Relaxed structures: Fd-3m TiW(110) [bcc (110)] on Fm-3m Cu(100)

2 cells of TiW(110) on 9 of Cu(100), with [1-12] along [011]; the film is strained by +3.4% and −2.5% in the plane and −0.2% along its normal. The learned potential PET-MAD placed the film on the substrate, for up to three pairs of terminations. DFT then relaxed up to 6 Å on each side of the interface, with the rest of the substrate held and the rest of the film rigid, and the same atoms of each slab alone.

The interface (63 Cu, 24 Ti and 24 W atoms), relaxed in r2SCAN+rVV10:
111
Lattice="-7.5718 0 0 -2.5239 -7.5718 0 0 0 38.4" pbc="T T F"
Cu -7.572 -5.049 7.303
Cu -5.048 -5.049 7.303
Cu -2.524 -5.049 7.303
Cu -7.572 -2.525 7.303
Cu -5.048 -2.525 7.303
Cu -2.524 -2.525 7.303
Cu -5.048 -0.001 7.303
Cu -2.524 -0.001 7.303
Cu 0 -0.001 7.303
Cu -8.834 -6.311 9.021
Cu -6.311 -6.311 9.021
Cu -3.787 -6.311 9.021
Cu -6.311 -3.787 9.021
Cu -3.787 -3.787 9.021
Cu -1.263 -3.787 9.021
Cu -6.311 -1.263 9.021
Cu -3.787 -1.263 9.021
Cu -1.263 -1.263 9.021
Cu -7.571 -7.571 10.798
Cu -5.047 -7.571 10.798
Cu -2.523 -7.571 10.798
Cu -7.571 -5.047 10.798
Cu -5.047 -5.047 10.798
Cu -2.523 -5.047 10.798
Cu -7.571 -2.523 10.798
Cu -5.047 -2.523 10.798
Cu -2.523 -2.523 10.798
Cu -8.834 -6.31 12.552
Cu -6.31 -6.31 12.552
Cu -3.786 -6.31 12.552
Cu -6.31 -3.786 12.552
Cu -3.786 -3.786 12.552
Cu -1.262 -3.786 12.552
Cu -6.31 -1.262 12.552
Cu -3.786 -1.262 12.552
Cu -1.262 -1.262 12.552
Cu -5.042 -7.57 14.335
Cu -7.578 -5.051 14.335
Cu -5.044 -5.047 14.336
Cu -2.517 -5.037 14.325
Cu -7.58 -2.534 14.334
Cu -5.048 -2.524 14.341
Cu -2.515 -2.516 14.334
Cu -5.052 -0.002 14.336
Cu -0.006 -0.011 14.325
Cu -8.862 -6.325 16.092
Cu -6.31 -6.311 16.099
Cu -3.757 -6.296 16.09
Cu -6.331 -3.805 16.102
Cu -3.756 -3.764 16.092
Cu -1.267 -3.788 16.145
Cu -6.341 -1.286 16.092
Cu -1.256 -1.262 16.143
Cu -3.765 -1.246 16.101
Cu -5.023 -4.97 17.845
Cu -5.048 -2.527 17.841
Cu -5.074 -0.084 17.845
Cu -5.006 -7.412 17.908
Cu -7.612 -5.213 17.912
Cu -2.536 -5.008 17.943
Cu -7.561 -0.041 17.943
Cu -7.564 -2.657 17.967
Cu -2.531 -2.392 17.966
W -8.813 -6.662 20.047
W -3.807 -5.955 20.048
Ti -6.306 -4.774 20.031
Ti -8.863 -3.903 19.98
Ti -1.234 -1.145 19.98
Ti -3.788 -0.253 20.029
W -3.835 -3.195 20.086
W -6.258 -1.844 20.083
W -5.057 -6.801 22.215
W -7.562 -5.813 22.216
Ti -2.535 -4.9 22.211
Ti -5.052 -3.951 22.243
W -7.566 -2.961 22.205
W -2.528 -2.081 22.205
Ti -5.041 -1.091 22.242
Ti -7.56 -0.143 22.212
Ti -8.832 -3.928 24.448
Ti -1.262 -1.118 24.448
W -8.837 -6.759 24.458
W -3.781 -5.856 24.458
Ti -6.311 -4.891 24.453
W -3.791 -2.997 24.457
W -6.303 -2.045 24.457
Ti -3.783 -0.151 24.452
W -5.048 -6.777 26.679
W -7.572 -5.838 26.679
Ti -2.523 -4.888 26.677
Ti -5.046 -3.94 26.679
W -7.572 -2.991 26.679
W -2.524 -2.053 26.679
Ti -5.047 -1.102 26.677
Ti -7.57 -0.154 26.679
W -8.84 -6.783 28.935
W -3.78 -5.832 28.934
Ti -6.31 -4.89 28.896
Ti -8.835 -3.939 28.896
W -3.792 -2.997 28.935
W -6.304 -2.046 28.934
Ti -1.262 -1.104 28.896
Ti -3.787 -0.153 28.896
W -5.05 -6.787 30.987
W -7.565 -5.842 30.99
W -7.574 -3.001 30.987
W -2.517 -2.056 30.99
Ti -2.505 -4.887 31.169
Ti -5.058 -3.948 31.17
Ti -5.029 -1.101 31.169
Ti -7.582 -0.162 31.17

The strained slab of Fd-3m TiW(110) [bcc (110)] alone (24 Ti and 24 W atoms), relaxed in r2SCAN+rVV10:
48
Lattice="-7.5718 0 0 -2.5239 -7.5718 0 0 0 25.6" pbc="T T F"
Ti -6.281 -4.856 7.181
Ti -8.857 -3.988 7.181
Ti -1.233 -1.07 7.181
Ti -3.809 -0.202 7.181
W -8.855 -6.822 7.435
W -3.759 -5.809 7.435
W -3.807 -3.036 7.435
W -6.283 -2.023 7.435
W -5.059 -6.784 9.456
W -7.555 -5.846 9.456
Ti -2.508 -4.902 9.466
Ti -5.058 -3.943 9.466
W -7.583 -2.998 9.456
W -2.507 -2.061 9.456
Ti -5.032 -1.116 9.465
Ti -7.582 -0.157 9.466
W -8.834 -6.777 11.7
W -3.78 -5.853 11.7
Ti -6.312 -4.909 11.684
Ti -8.826 -3.935 11.683
W -3.786 -2.991 11.7
W -6.304 -2.067 11.7
Ti -1.264 -1.123 11.683
Ti -3.778 -0.149 11.683
W -5.045 -6.784 13.915
W -7.57 -5.846 13.915
Ti -2.521 -4.896 13.914
Ti -5.044 -3.947 13.915
W -7.569 -2.998 13.915
W -2.522 -2.06 13.915
Ti -5.045 -1.11 13.914
Ti -7.568 -0.161 13.915
Ti -6.308 -4.897 16.132
Ti -8.832 -3.947 16.133
Ti -1.26 -1.111 16.132
Ti -3.785 -0.161 16.133
W -8.838 -6.79 16.171
W -3.777 -5.839 16.171
W -3.79 -3.004 16.171
W -6.301 -2.054 16.171
W -5.048 -6.794 18.223
W -7.562 -5.85 18.226
W -7.572 -3.008 18.223
W -2.514 -2.064 18.226
Ti -2.502 -4.895 18.405
Ti -5.056 -3.955 18.407
Ti -5.026 -1.109 18.405
Ti -7.58 -0.169 18.407
